Relaxed point defects in AgYSe2 (P212121)

Each is one defect in a periodic cell, named by the atoms that it adds and removes. Nearby atoms may have rearranged, and its site needn't be the most stable one. Unless it was free, the lattice is the bulk crystal's, which may come from another functional.

Se in place of one Y atom (Ag16Se33Y15, charge +1), relaxed in r2SCAN:
64
Lattice="8.4899 -6.818 0 -8.4899 -6.818 0 0 0 -13.7862" pbc="T T T"
Se -3.111 -6.767 -13.416
Se 1.111 -6.756 -13.434
Se 5.36 -6.785 -13.407
Se -7.373 -6.745 -13.421
Ag -4.232 -8.85 -12.063
Ag -0.091 -8.834 -12.072
Ag -0.03 -2.015 -12.081
Y -0.977 -12.215 -11.998
Ag 4.162 -8.836 -12.024
Y -5.257 -5.411 -12.005
Y -0.977 -5.438 -12.021
Y 3.245 -5.448 -12.023
Se 1.134 -10.807 -10.651
Se 1.149 -4.019 -10.696
Se -3.128 -10.876 -10.644
Se -3.108 -4.059 -10.646
Se -5.367 -7.474 -10.01
Se 3.027 -7.501 -9.968
Se 7.332 -7.474 -10.038
Se -1.018 -7.492 -9.924
Ag 0.169 -12.351 -8.718
Y -3.231 -8.838 -8.671
Y 5.224 -8.822 -8.683
Ag 4.186 -5.471 -8.668
Ag -0.122 -5.284 -8.705
Y 0.973 -2.027 -8.668
Ag -4.271 -5.423 -8.628
Se 0.979 -8.805 -8.47
Se -0.991 -10.164 -7.283
Se 2.98 -10.142 -7.309
Se 3.121 -3.369 -7.257
Se -1.145 -3.336 -7.225
Se 1.027 -6.992 -6.742
Se -7.515 -6.873 -6.55
Se -3.252 -6.858 -6.569
Se 5.246 -6.882 -6.551
Ag -2.172 -11.667 -5.184
Ag 2.068 -11.631 -5.155
Y -1.152 -8.208 -5.151
Y -5.398 -8.149 -5.153
Ag -2.143 -4.8 -5.165
Y 3.12 -8.237 -5.106
Y -1.139 -1.403 -5.114
Ag 2.655 -4.559 -4.964
Se -3.253 -9.636 -3.837
Se 0.963 -9.595 -3.785
Se -3.272 -2.788 -3.769
Se 1.004 -2.759 -3.755
Se -0.959 -6.19 -3.168
Se 3.236 -6.258 -3.095
Se -5.224 -6.18 -3.125
Se 7.502 -6.198 -3.117
Ag -2.129 -8.192 -1.752
Y 1.136 -4.79 -1.755
Y 1.135 -11.626 -1.75
Ag 1.984 -8.274 -1.678
Ag -6.401 -8.191 -1.709
Ag 6.371 -8.208 -1.707
Y -3.104 -4.823 -1.747
Y 5.382 -4.833 -1.731
Se -1.02 -10.287 -0.371
Se 3.254 -10.297 -0.351
Se -1.008 -3.489 -0.353
Se 3.256 -3.481 -0.359

Se in place of one Y atom (Ag16Se33Y15, charge -1), relaxed in r2SCAN:
64
Lattice="8.4899 -6.818 0 -8.4899 -6.818 0 0 0 -13.7862" pbc="T T T"
Se -7.368 -6.787 -13.456
Se -3.16 -6.737 -13.47
Se 1.101 -6.76 -13.442
Se 5.41 -6.764 -13.435
Ag -4.311 -8.798 -12.117
Ag -0.132 -1.995 -12.09
Y -0.915 -12.175 -12.009
Ag 4.105 -8.78 -12.028
Y 3.274 -5.477 -12.012
Y -5.283 -5.375 -12.029
Y -1.016 -5.444 -12.033
Ag 0.009 -8.768 -11.866
Se -3.108 -10.802 -10.751
Se 1.148 -3.974 -10.754
Se 1.166 -10.841 -10.702
Se -3.121 -3.977 -10.735
Se -5.432 -7.434 -10.047
Se 3.057 -7.407 -10.005
Se 7.366 -7.401 -10.01
Se -1.276 -7.334 -10.046
Y -3.259 -8.773 -8.776
Y 5.183 -8.753 -8.767
Ag 0.09 -5.449 -8.811
Ag 0.199 -12.201 -8.681
Ag -4.107 -5.484 -8.723
Ag 4.331 -5.432 -8.724
Y 0.963 -2.032 -8.676
Se 0.981 -9.064 -7.357
Se -1.342 -10.316 -7.258
Se -1.146 -3.336 -7.305
Se 3.127 -3.35 -7.291
Se 3.389 -10.331 -7.149
Se -7.505 -6.86 -6.559
Se -3.225 -6.911 -6.556
Se 0.962 -6.71 -6.597
Se 5.19 -6.881 -6.543
Y -1.133 -8.302 -5.16
Y 3.054 -8.281 -5.153
Y -5.395 -8.195 -5.183
Ag -2.104 -4.788 -5.224
Y -1.163 -1.408 -5.185
Ag -2.192 -11.669 -5.107
Ag 2.188 -11.638 -5.107
Ag 2.493 -4.685 -5.088
Se -3.285 -9.591 -3.761
Se -3.277 -2.783 -3.795
Se 0.974 -2.803 -3.819
Se 0.97 -9.627 -3.728
Se -0.987 -6.214 -3.178
Se 3.27 -6.254 -3.131
Se -5.226 -6.237 -3.117
Se 7.509 -6.213 -3.135
Ag -6.447 -8.258 -1.75
Y -3.102 -4.823 -1.781
Y 1.14 -4.833 -1.779
Y 1.145 -11.658 -1.74
Ag -2.121 -8.197 -1.708
Ag 2.043 -8.23 -1.68
Ag 6.301 -8.222 -1.749
Y 5.404 -4.82 -1.724
Se -0.967 -10.27 -0.365
Se 3.256 -10.286 -0.389
Se -1.005 -3.482 -0.41
Se 3.236 -3.504 -0.39

Se in place of one Y atom (Ag16Se33Y15, charge -3), loosely relaxed in r2SCAN:
64
Lattice="8.4899 -6.818 0 -8.4899 -6.818 0 0 0 -13.7862" pbc="T T T"
Se -7.448 -6.802 -13.461
Se -3.208 -6.684 -13.457
Se 1.023 -6.722 -13.463
Se 5.275 -6.734 -13.478
Y -1.044 -12.211 -12.062
Ag -4.315 -8.785 -12.148
Ag 3.882 -8.762 -12.139
Y 3.182 -5.29 -12.121
Y -5.37 -5.377 -12.024
Y -1.07 -5.407 -12
Ag -0.173 -2.014 -12.016
Ag 0.907 -8.277 -11.136
Se 1.025 -10.867 -10.81
Se -3.146 -10.774 -10.764
Se -3.226 -3.878 -10.798
Se 1.053 -4.014 -10.655
Se -5.422 -7.462 -10.06
Se -1.396 -7.334 -10.082
Se 3.208 -7.153 -10.115
Se 7.263 -7.39 -10.002
Ag 0.692 -6.249 -8.9
Ag -3.866 -5.629 -8.89
Ag 0.003 -12.107 -8.675
Y 0.917 -1.958 -8.685
Y -3.216 -8.868 -8.646
Y 5.054 -8.857 -8.615
Ag 4.366 -5.262 -8.563
Se 2.36 -9.282 -7.883
Se -1.12 -3.306 -7.326
Se 3.046 -3.291 -7.275
Se -1.234 -10.233 -7.23
Se -4.699 -3.993 -6.79
Se -7.542 -6.858 -6.578
Se -3.236 -6.945 -6.506
Se 5.157 -6.867 -6.538
Se 0.839 -6.638 -6.332
Y 2.979 -8.287 -5.35
Ag -2.149 -11.569 -5.163
Y -1.14 -8.29 -5.226
Y -5.42 -8.212 -5.156
Ag -1.928 -4.795 -5.218
Y -1.228 -1.409 -5.23
Ag 2.045 -4.675 -5.137
Ag 2.003 -11.765 -5.037
Se 0.95 -9.658 -3.826
Se -3.285 -2.769 -3.776
Se 0.894 -2.723 -3.77
Se -3.334 -9.573 -3.746
Se 3.2 -6.248 -3.164
Se 7.453 -6.219 -3.187
Se -5.238 -6.239 -3.08
Se -1.051 -6.249 -3.082
Y 1.047 -11.657 -1.766
Ag 2.011 -8.21 -1.75
Y -3.126 -4.781 -1.785
Y 1.088 -4.824 -1.826
Y 5.346 -4.833 -1.827
Ag -6.502 -8.19 -1.738
Ag 6.219 -8.195 -1.741
Ag -2.209 -8.236 -1.642
Se 3.202 -3.425 -0.47
Se -1.054 -10.32 -0.406
Se 3.168 -10.294 -0.436
Se -1.03 -3.445 -0.386

Se in place of one Y atom (Ag16Se33Y15, charge -2, atomic moments summing to 0.7 μB), loosely relaxed in r2SCAN:
64
Lattice="8.4899 -6.818 0 -8.4899 -6.818 0 0 0 -13.7862" pbc="T T T"
Se -7.458 -6.803 -13.464
Se -3.206 -6.688 -13.454
Se 5.246 -6.736 -13.465
Se 1.012 -6.703 -13.443
Ag 3.752 -8.775 -12.17
Y -1.061 -12.218 -12.068
Ag -4.325 -8.77 -12.126
Y 3.17 -5.252 -12.111
Y -5.393 -5.396 -12.022
Y -1.101 -5.378 -12.011
Ag -0.181 -2.001 -12.043
Ag 0.884 -8.327 -11.226
Se 1.013 -10.877 -10.768
Se -3.142 -10.766 -10.76
Se -3.271 -3.872 -10.788
Se 1.034 -4.011 -10.656
Se 3.223 -7.174 -10.128
Se -5.393 -7.436 -10.037
Se 7.246 -7.414 -10.014
Se -1.36 -7.291 -10.025
Ag 0.865 -6.318 -8.976
Ag -3.637 -5.665 -8.868
Ag -0.058 -12.152 -8.672
Y 0.926 -1.943 -8.69
Y -3.219 -8.884 -8.646
Y 5.049 -8.861 -8.591
Ag 4.392 -5.275 -8.567
Se 2.323 -9.269 -7.81
Se -1.124 -3.302 -7.327
Se 3.045 -3.297 -7.277
Se -1.234 -10.237 -7.23
Se -4.715 -4.03 -6.853
Se -7.541 -6.845 -6.58
Se -3.229 -6.933 -6.506
Se 5.148 -6.865 -6.532
Se 0.862 -6.666 -6.384
Y 2.998 -8.263 -5.276
Ag -2.155 -11.566 -5.164
Y -1.139 -8.317 -5.225
Y -5.433 -8.204 -5.16
Ag -1.814 -4.792 -5.22
Ag 2.045 -4.689 -5.154
Y -1.216 -1.397 -5.23
Ag 1.987 -11.752 -5.037
Se -3.336 -9.56 -3.752
Se 0.958 -9.649 -3.813
Se -3.279 -2.783 -3.796
Se 0.897 -2.726 -3.775
Se 3.183 -6.224 -3.15
Se 7.431 -6.214 -3.181
Se -1.033 -6.26 -3.102
Se -5.248 -6.229 -3.084
Y 1.031 -11.663 -1.764
Y -3.125 -4.798 -1.797
Y 1.075 -4.797 -1.811
Y 5.342 -4.812 -1.807
Ag -6.495 -8.184 -1.749
Ag 2.009 -8.194 -1.733
Ag 6.164 -8.174 -1.743
Ag -2.208 -8.238 -1.646
Se 3.192 -3.403 -0.459
Se -1.049 -10.311 -0.395
Se 3.168 -10.306 -0.444
Se -1.055 -3.439 -0.391

Ag in place of one Se atom (Ag17Se31Y16, charge +1), relaxed in r2SCAN:
64
Lattice="8.4899 -6.818 0 -8.4899 -6.818 0 0 0 -13.7862" pbc="T T T"
Se -3.134 -6.772 -13.457
Se 1.125 -6.784 -13.452
Se -7.368 -6.828 -13.369
Se 5.364 -6.744 -13.43
Ag -4.263 -8.83 -12.064
Ag -0.008 -8.828 -12.053
Ag 4.18 -8.832 -12.081
Y -0.997 -12.239 -12.002
Y -5.22 -5.421 -12.017
Y -0.987 -5.448 -12.039
Y 3.243 -5.426 -12.029
Ag -0.1 -2.072 -12.017
Se -3.115 -10.849 -10.674
Se 1.137 -10.847 -10.666
Se 1.126 -4.059 -10.663
Se -3.109 -4.013 -10.695
Se -5.414 -7.45 -10.03
Se -1.163 -7.448 -10.001
Se 3.11 -7.44 -10.008
Se 7.343 -7.438 -9.999
Y -3.312 -8.831 -8.681
Y 0.976 -8.807 -8.657
Ag -4.297 -5.374 -8.708
Y 0.974 -2.038 -8.66
Ag 0.056 -12.247 -8.627
Y 5.229 -8.822 -8.645
Ag 0.009 -5.454 -8.607
Ag 4.284 -5.429 -8.619
Se -1.148 -10.129 -7.258
Se -1.129 -3.379 -7.253
Se 3.089 -10.15 -7.227
Se 3.114 -3.373 -7.244
Se -3.372 -6.804 -6.584
Se -7.494 -6.893 -6.544
Se 0.999 -6.913 -6.483
Se 5.324 -6.837 -6.55
Ag 2.275 -11.661 -5.227
Y 3.243 -8.129 -5.198
Y -1.318 -8.029 -5.244
Ag -2.154 -4.775 -5.164
Y -1.133 -1.417 -5.154
Y -5.424 -8.271 -5.132
Ag 2.148 -4.805 -5.14
Ag -1.411 -11.277 -4.928
Ag 0.84 -9.713 -3.871
Se -3.244 -9.58 -3.773
Se -3.264 -2.774 -3.76
Se 0.965 -2.794 -3.757
Se -5.268 -6.182 -3.14
Se -0.972 -6.175 -3.148
Se 3.229 -6.233 -3.099
Se 7.523 -6.233 -3.088
Ag 2.048 -8.302 -1.822
Ag -2.061 -8.214 -1.764
Y -3.122 -4.825 -1.758
Y 5.378 -4.806 -1.765
Ag 6.243 -8.251 -1.676
Ag -6.386 -8.227 -1.714
Y 1.138 -4.803 -1.736
Y 1.134 -11.778 -1.63
Se -0.977 -10.301 -0.379
Se 3.21 -10.293 -0.387
Se -1.018 -3.486 -0.357
Se 3.252 -3.473 -0.36

Ag in place of one Se atom (Ag17Se31Y16, charge +3), loosely relaxed in r2SCAN:
64
Lattice="8.4899 -6.818 0 -8.4899 -6.818 0 0 0 -13.7862" pbc="T T T"
Se -3.116 -6.761 -13.409
Se 1.122 -6.75 -13.382
Se 5.448 -6.726 -13.369
Se -7.355 -6.825 -13.345
Ag 4.122 -8.883 -12.055
Y -0.943 -12.174 -11.953
Ag -4.3 -8.794 -12.037
Ag -0.01 -8.822 -12.036
Y -5.197 -5.423 -12.005
Y -0.965 -5.407 -12.01
Y 3.253 -5.381 -12.004
Ag -0.101 -2.075 -11.993
Se -3.082 -10.79 -10.691
Se -3.095 -4.01 -10.697
Se 1.19 -10.802 -10.643
Se 1.146 -4.039 -10.624
Se -5.426 -7.423 -9.988
Se -1.148 -7.412 -9.99
Se 3.161 -7.416 -10.004
Se 7.406 -7.393 -9.974
Y -3.297 -8.796 -8.71
Y 5.3 -8.833 -8.742
Y 1.007 -8.737 -8.692
Ag 4.304 -5.385 -8.71
Ag -4.316 -5.342 -8.699
Ag 0.127 -12.202 -8.601
Ag 0.004 -5.446 -8.576
Y 0.978 -2.044 -8.646
Se -1.096 -10.026 -7.259
Se 3.141 -10.048 -7.243
Se -1.134 -3.382 -7.238
Se 3.159 -3.379 -7.243
Se -3.346 -6.8 -6.565
Se 5.462 -6.822 -6.625
Se -7.434 -6.918 -6.514
Se 1.027 -6.934 -6.423
Ag -0.842 -11.894 -5.544
Ag -5.592 -5.059 -5.483
Y 3.392 -8.01 -5.291
Ag 1.775 -4.692 -5.261
Y -1.319 -8.041 -5.237
Y -5.385 -8.313 -5.07
Ag -2.181 -4.775 -5.131
Ag 4.713 -4.796 -5.07
Y -1.047 -1.51 -5.085
Se -3.283 -2.748 -3.764
Se -3.185 -9.488 -3.684
Se 1.006 -2.771 -3.651
Se -0.947 -6.191 -3.146
Se 3.229 -6.209 -3.126
Se -5.27 -6.143 -3.145
Se 7.504 -6.147 -3.141
Ag 6.295 -8.22 -1.697
Y -3.095 -4.837 -1.738
Y 1.139 -4.833 -1.679
Y 5.387 -4.786 -1.702
Y 1.112 -11.844 -1.598
Ag -6.257 -8.18 -1.638
Ag -1.944 -8.131 -1.607
Ag 3.265 -7.767 -0.936
Se -0.919 -10.284 -0.381
Se 3.196 -10.348 -0.407
Se -1.012 -3.463 -0.352
Se 3.263 -3.47 -0.339

Ag in place of one Se atom (Ag17Se31Y16, charge -1), loosely relaxed in r2SCAN:
64
Lattice="8.4899 -6.818 0 -8.4899 -6.818 0 0 0 -13.7862" pbc="T T T"
Se -3.07 -6.863 -13.473
Se -7.365 -6.752 -13.476
Se 1.173 -6.792 -13.425
Se 5.359 -6.749 -13.42
Ag -4.26 -8.87 -12.095
Y -5.187 -5.481 -12.072
Y -0.964 -5.453 -12.06
Ag -0.048 -2.018 -12.101
Y -0.967 -12.274 -12.034
Ag 0.049 -8.843 -12.03
Ag 4.231 -8.833 -11.997
Y 3.247 -5.41 -12.031
Se -3.105 -10.871 -10.688
Se 1.161 -10.896 -10.668
Se -3.089 -4.064 -10.658
Se 1.112 -4.028 -10.677
Se -5.456 -7.487 -10.065
Se 7.291 -7.473 -10.025
Se -1.147 -7.443 -10.027
Se 3.086 -7.437 -9.985
Y -3.326 -8.829 -8.731
Ag -4.414 -5.371 -8.725
Ag -0.014 -12.283 -8.63
Y 0.942 -8.875 -8.648
Y 5.157 -8.87 -8.589
Ag 0.009 -5.451 -8.614
Ag 4.333 -5.45 -8.568
Y 0.922 -2.013 -8.643
Se -1.253 -10.183 -7.361
Se 3.089 -3.351 -7.29
Se 3.039 -10.213 -7.182
Se -1.144 -3.39 -7.249
Se -3.423 -6.815 -6.644
Se 1.003 -6.95 -6.505
Se -7.55 -6.88 -6.525
Se 5.233 -6.938 -6.489
Y -1.349 -8.127 -5.393
Y -5.458 -8.232 -5.157
Ag -2.166 -4.821 -5.203
Ag 2.166 -4.812 -5.216
Ag 1.63 -11.275 -5.071
Y -1.175 -1.417 -5.1
Y 3.116 -8.242 -5.031
Ag -1.059 -11.017 -4.537
Se -3.303 -9.57 -3.819
Se 0.966 -2.844 -3.778
Se -3.271 -2.863 -3.749
Ag 0.664 -9.179 -3.45
Se -5.298 -6.099 -3.257
Se -0.939 -6.248 -3.237
Se 3.407 -6.095 -3.199
Se 7.517 -6.352 -2.968
Ag -1.883 -8.322 -1.891
Y 1.183 -11.545 -1.783
Ag -6.354 -8.157 -1.822
Y -3.094 -4.93 -1.781
Y 1.212 -4.931 -1.809
Y 5.423 -4.779 -1.782
Ag 2.377 -8.267 -1.735
Ag 6.263 -8.333 -1.652
Se -0.954 -3.569 -0.414
Se 3.228 -3.477 -0.388
Se 3.39 -10.379 -0.304
Se -0.969 -10.276 -0.338

Ag in place of one Se atom (Ag17Se31Y16, charge -3), loosely relaxed in r2SCAN:
64
Lattice="8.4899 -6.818 0 -8.4899 -6.818 0 0 0 -13.7862" pbc="T T T"
Se -7.383 -6.709 -13.49
Se -3.133 -6.774 -13.417
Se 1.115 -6.748 -13.38
Se 5.316 -6.734 -13.428
Ag -4.27 -8.857 -12.138
Ag 4.145 -8.788 -12.06
Y -5.239 -5.41 -12.079
Ag 0.019 -1.985 -12.13
Y -0.983 -12.311 -12.032
Ag -0.032 -8.796 -11.959
Y -1.037 -5.418 -12.042
Y 3.245 -5.385 -12.034
Se -3.132 -10.848 -10.658
Se -3.118 -3.974 -10.691
Se 1.102 -4.013 -10.673
Se 1.112 -10.872 -10.632
Se -5.437 -7.454 -10.053
Se 7.337 -7.477 -10.026
Se -1.163 -7.379 -9.965
Se 3.054 -7.396 -9.989
Y -3.315 -8.816 -8.671
Ag -4.289 -5.405 -8.717
Ag -0.048 -12.251 -8.589
Y 0.939 -8.85 -8.608
Y 5.193 -8.805 -8.637
Ag 0.064 -5.425 -8.558
Ag 4.298 -5.41 -8.585
Y 0.958 -2.008 -8.639
Se -1.242 -10.153 -7.315
Se 3.127 -10.153 -7.334
Se -1.151 -3.371 -7.266
Se 3.076 -3.342 -7.27
Se -3.356 -6.825 -6.591
Se 5.37 -6.844 -6.558
Se -7.557 -6.9 -6.544
Se 0.977 -6.933 -6.45
Ag 1.906 -11.591 -5.18
Y -1.304 -8.202 -5.175
Y 3.244 -8.145 -5.194
Ag -2.096 -4.786 -5.173
Y -5.419 -8.17 -5.119
Ag 2.271 -4.783 -5.143
Y -1.166 -1.422 -5.091
Ag -0.925 -11.112 -4.483
Ag 1.111 -9.434 -3.943
Se -3.472 -9.62 -3.844
Se 0.929 -2.857 -3.797
Se -3.314 -2.837 -3.771
Se -5.339 -6.188 -3.09
Se -1.144 -6.179 -3.113
Se 3.332 -6.156 -3.119
Se 7.463 -6.432 -2.908
Ag -0.922 -8.942 -2.293
Y 1.004 -11.424 -1.848
Ag -6.352 -8.283 -1.798
Ag 1.865 -8.19 -1.755
Y 1.097 -4.914 -1.831
Y 5.431 -4.709 -1.848
Y -3.209 -4.872 -1.744
Ag 6.175 -8.384 -1.628
Se -0.998 -3.531 -0.373
Se 3.185 -3.508 -0.384
Se 3.215 -10.282 -0.328
Se -1.203 -10.28 -0.086

Ag in place of one Se atom (Ag17Se31Y16, charge +2, atomic moments summing to 0.5 μB), loosely relaxed in r2SCAN:
64
Lattice="8.4899 -6.818 0 -8.4899 -6.818 0 0 0 -13.7862" pbc="T T T"
Se -7.349 -6.767 -13.41
Se -3.101 -6.769 -13.383
Se 1.149 -6.751 -13.368
Se 5.407 -6.747 -13.378
Ag -0.036 -8.824 -12.064
Y -0.94 -12.196 -12.011
Ag -4.301 -8.816 -12.04
Ag 4.171 -8.848 -12.046
Y -5.199 -5.416 -12.011
Y -0.95 -5.396 -12.001
Y 3.266 -5.383 -11.982
Ag -0.052 -2.013 -12.036
Se -3.06 -10.795 -10.68
Se 1.177 -10.821 -10.671
Se -3.09 -4.006 -10.688
Se 1.157 -3.984 -10.648
Se -5.387 -7.408 -9.996
Se -1.08 -7.406 -9.975
Se 3.14 -7.413 -9.976
Se 7.347 -7.397 -10.004
Y -3.236 -8.762 -8.698
Y 1.022 -8.826 -8.662
Y 5.24 -8.847 -8.68
Ag -4.242 -5.378 -8.656
Ag 4.398 -5.414 -8.66
Y 0.96 -1.951 -8.661
Ag 0.107 -12.242 -8.641
Ag 0.105 -5.417 -8.575
Se -1.106 -10.161 -7.264
Se -1.101 -3.361 -7.256
Se 3.138 -3.322 -7.32
Se 3.135 -10.174 -7.226
Se 5.379 -6.912 -6.546
Se -7.456 -6.842 -6.492
Se -3.26 -6.841 -6.537
Se 1.042 -6.999 -6.43
Ag 1.598 -4.641 -5.463
Ag 4.695 -4.635 -5.444
Y -1.257 -8.183 -5.197
Y 3.298 -8.176 -5.175
Y -5.374 -8.25 -5.137
Ag -2.044 -4.849 -5.147
Y -1.046 -1.461 -5.106
Ag -0.455 -11.405 -5.027
Ag 2.33 -11.331 -4.962
Se -3.202 -2.835 -3.773
Se -3.242 -9.567 -3.717
Se 1.041 -2.786 -3.704
Se 3.239 -6.187 -3.165
Se -0.917 -6.28 -3.124
Se 7.488 -6.252 -3.066
Se -5.204 -6.203 -3.136
Y 1.137 -11.756 -1.749
Y -3.054 -4.88 -1.741
Y 1.156 -4.853 -1.704
Y 5.385 -4.825 -1.734
Ag 6.18 -8.283 -1.643
Ag -6.284 -8.208 -1.644
Ag -1.972 -8.171 -1.596
Ag 2.997 -7.913 -1.245
Se 3.229 -10.357 -0.415
Se -0.925 -10.297 -0.415
Se -0.984 -3.487 -0.357
Se 3.274 -3.489 -0.344

Ag in place of one Se atom (Ag17Se31Y16, charge -2, atomic moments summing to 0.6 μB), loosely relaxed in r2SCAN:
64
Lattice="8.4899 -6.818 0 -8.4899 -6.818 0 0 0 -13.7862" pbc="T T T"
Se -7.397 -6.721 -13.475
Se -3.135 -6.777 -13.437
Se 5.307 -6.758 -13.397
Se 1.104 -6.741 -13.376
Ag -4.269 -8.841 -12.129
Y -5.237 -5.42 -12.079
Ag -0.013 -1.993 -12.107
Y -0.994 -12.309 -12.01
Ag -0.049 -8.817 -11.995
Ag 4.126 -8.817 -12.042
Y -1.051 -5.418 -12.043
Y 3.233 -5.385 -12.018
Se 1.107 -10.873 -10.651
Se -3.13 -10.838 -10.676
Se -3.133 -3.99 -10.678
Se 1.095 -4.019 -10.672
Se -5.44 -7.457 -10.047
Se 7.342 -7.474 -10.005
Se -1.161 -7.388 -9.983
Se 3.069 -7.397 -9.981
Y -3.307 -8.811 -8.685
Ag -4.311 -5.404 -8.702
Ag -0.021 -12.263 -8.578
Y 0.947 -8.851 -8.637
Y 5.193 -8.821 -8.638
Ag 0.035 -5.429 -8.576
Ag 4.316 -5.407 -8.596
Y 0.97 -2.033 -8.639
Se 3.114 -10.159 -7.302
Se -1.229 -10.143 -7.349
Se -1.147 -3.376 -7.262
Se 3.108 -3.356 -7.254
Se 5.373 -6.85 -6.553
Se -3.357 -6.838 -6.579
Se -7.509 -6.95 -6.533
Se 1.015 -6.925 -6.473
Ag 1.82 -11.618 -5.202
Y -1.251 -8.147 -5.234
Y 3.259 -8.146 -5.207
Ag -2.137 -4.754 -5.196
Y -5.368 -8.23 -5.084
Ag 2.247 -4.783 -5.148
Y -1.152 -1.435 -5.093
Ag -0.958 -11.122 -4.598
Ag 1.082 -9.461 -3.917
Se -3.253 -9.615 -3.791
Se -3.32 -2.808 -3.758
Se 0.967 -2.829 -3.776
Se -1.126 -6.121 -3.155
Se -5.331 -6.176 -3.126
Se 3.274 -6.175 -3.118
Se 7.445 -6.376 -2.941
Ag -0.915 -8.792 -2.247
Y 1.02 -11.474 -1.808
Ag -6.358 -8.231 -1.767
Y 1.077 -4.885 -1.803
Y 5.345 -4.794 -1.782
Ag 1.845 -8.204 -1.732
Y -3.205 -4.866 -1.749
Ag 6.183 -8.338 -1.629
Se -1.022 -3.511 -0.367
Se 3.174 -3.497 -0.376
Se 3.21 -10.284 -0.34
Se -1.192 -10.33 -0.163

Ag in place of one Y atom (Ag17Se32Y15, charge -2), loosely relaxed in r2SCAN:
64
Lattice="8.4899 -6.818 0 -8.4899 -6.818 0 0 0 -13.7862" pbc="T T T"
Se -7.387 -6.776 -13.456
Se 1.102 -6.764 -13.45
Se -3.176 -6.735 -13.466
Se 5.386 -6.755 -13.434
Ag -4.274 -8.826 -12.077
Y -0.942 -12.196 -11.995
Ag 4.153 -8.779 -12.032
Y -1.021 -5.459 -12.01
Y 3.251 -5.479 -11.993
Y -5.295 -5.391 -12.011
Ag -0.123 -2.01 -12.044
Ag 0.019 -8.765 -11.922
Se -3.127 -10.851 -10.694
Se 1.145 -10.835 -10.702
Se -3.129 -3.98 -10.723
Se 1.118 -4.026 -10.689
Se -1.297 -7.396 -10.078
Se -5.399 -7.46 -10.027
Se 3.025 -7.451 -10
Se 7.346 -7.414 -9.99
Ag 0.199 -5.676 -8.752
Y -3.214 -8.842 -8.668
Y 5.158 -8.814 -8.678
Ag 4.214 -5.456 -8.673
Ag -4.21 -5.441 -8.709
Y 0.969 -2.016 -8.659
Ag 0.139 -12.182 -8.621
Ag 1.256 -8.892 -8.041
Se -1.135 -10.182 -7.274
Se -1.133 -3.345 -7.3
Se 3.122 -3.342 -7.268
Se 3.313 -10.295 -7.131
Se 5.214 -6.855 -6.551
Se -7.492 -6.885 -6.536
Se -3.253 -6.89 -6.545
Se 0.963 -6.73 -6.428
Ag -2.036 -11.579 -5.201
Y -5.377 -8.229 -5.154
Y -1.128 -8.247 -5.226
Y 3.057 -8.213 -5.218
Ag -2.059 -4.792 -5.204
Y -1.177 -1.413 -5.189
Ag 2.189 -11.633 -5.106
Ag 2.202 -4.75 -5.122
Se -3.27 -9.602 -3.765
Se 0.971 -9.61 -3.792
Se -3.277 -2.778 -3.787
Se 0.96 -2.775 -3.781
Se -5.231 -6.23 -3.101
Se -1.003 -6.21 -3.129
Se 3.288 -6.224 -3.11
Se 7.501 -6.197 -3.148
Y 1.13 -11.634 -1.768
Y -3.101 -4.802 -1.776
Y 1.133 -4.834 -1.782
Y 5.396 -4.805 -1.752
Ag -6.428 -8.254 -1.714
Ag -2.173 -8.212 -1.717
Ag 2.087 -8.224 -1.746
Ag 6.3 -8.213 -1.746
Se -0.985 -10.276 -0.36
Se 3.237 -10.284 -0.385
Se -0.998 -3.473 -0.378
Se 3.228 -3.504 -0.36

Ag in place of one Y atom (Ag17Se32Y15, charge -1, atomic moments summing to 0.8 μB), relaxed in r2SCAN:
64
Lattice="8.4899 -6.818 0 -8.4899 -6.818 0 0 0 -13.7862" pbc="T T T"
Se -3.177 -6.734 -13.452
Se -7.4 -6.771 -13.444
Se 1.1 -6.769 -13.447
Se 5.38 -6.762 -13.413
Ag -4.291 -8.82 -12.06
Ag 4.108 -8.801 -12.052
Y -0.955 -12.187 -11.998
Ag -0.024 -8.781 -11.951
Y 3.238 -5.46 -12.003
Y -5.305 -5.394 -12.016
Y -1.018 -5.449 -12.027
Ag -0.159 -2.002 -12.041
Se -3.14 -10.846 -10.686
Se 1.13 -10.798 -10.683
Se -3.131 -3.985 -10.728
Se 1.113 -4.008 -10.699
Se -1.242 -7.402 -10.064
Se 3.043 -7.474 -10.012
Se -5.403 -7.436 -10.017
Se 7.367 -7.391 -9.973
Ag 0.334 -5.705 -8.789
Y -3.214 -8.824 -8.665
Y 5.189 -8.822 -8.665
Ag 4.187 -5.472 -8.677
Ag -4.19 -5.434 -8.702
Ag 0.131 -12.139 -8.632
Y 0.977 -2.017 -8.647
Ag 1.176 -8.92 -8.186
Se -1.108 -3.361 -7.297
Se 3.125 -3.352 -7.26
Se 3.287 -10.274 -7.153
Se -1.147 -10.185 -7.248
Se -7.495 -6.876 -6.541
Se -3.253 -6.885 -6.536
Se 5.235 -6.853 -6.548
Se 0.988 -6.772 -6.45
Ag -2.043 -11.6 -5.18
Y -5.383 -8.222 -5.152
Y -1.123 -8.23 -5.201
Y 3.072 -8.237 -5.213
Ag -2.039 -4.792 -5.196
Y -1.159 -1.426 -5.184
Ag 2.185 -11.647 -5.122
Ag 2.197 -4.76 -5.122
Se -3.252 -9.606 -3.772
Se 0.975 -9.625 -3.792
Se -3.26 -2.782 -3.783
Se 0.975 -2.776 -3.772
Se -5.23 -6.228 -3.099
Se -1 -6.212 -3.119
Se 3.276 -6.22 -3.117
Se 7.483 -6.204 -3.133
Y 1.126 -11.644 -1.766
Ag 2.07 -8.214 -1.756
Y -3.106 -4.802 -1.771
Y 1.14 -4.824 -1.765
Ag -6.416 -8.238 -1.709
Ag -2.173 -8.204 -1.707
Ag 6.291 -8.208 -1.738
Y 5.387 -4.812 -1.742
Se -0.987 -10.271 -0.356
Se 3.226 -10.278 -0.38
Se -1.004 -3.473 -0.374
Se 3.241 -3.491 -0.358
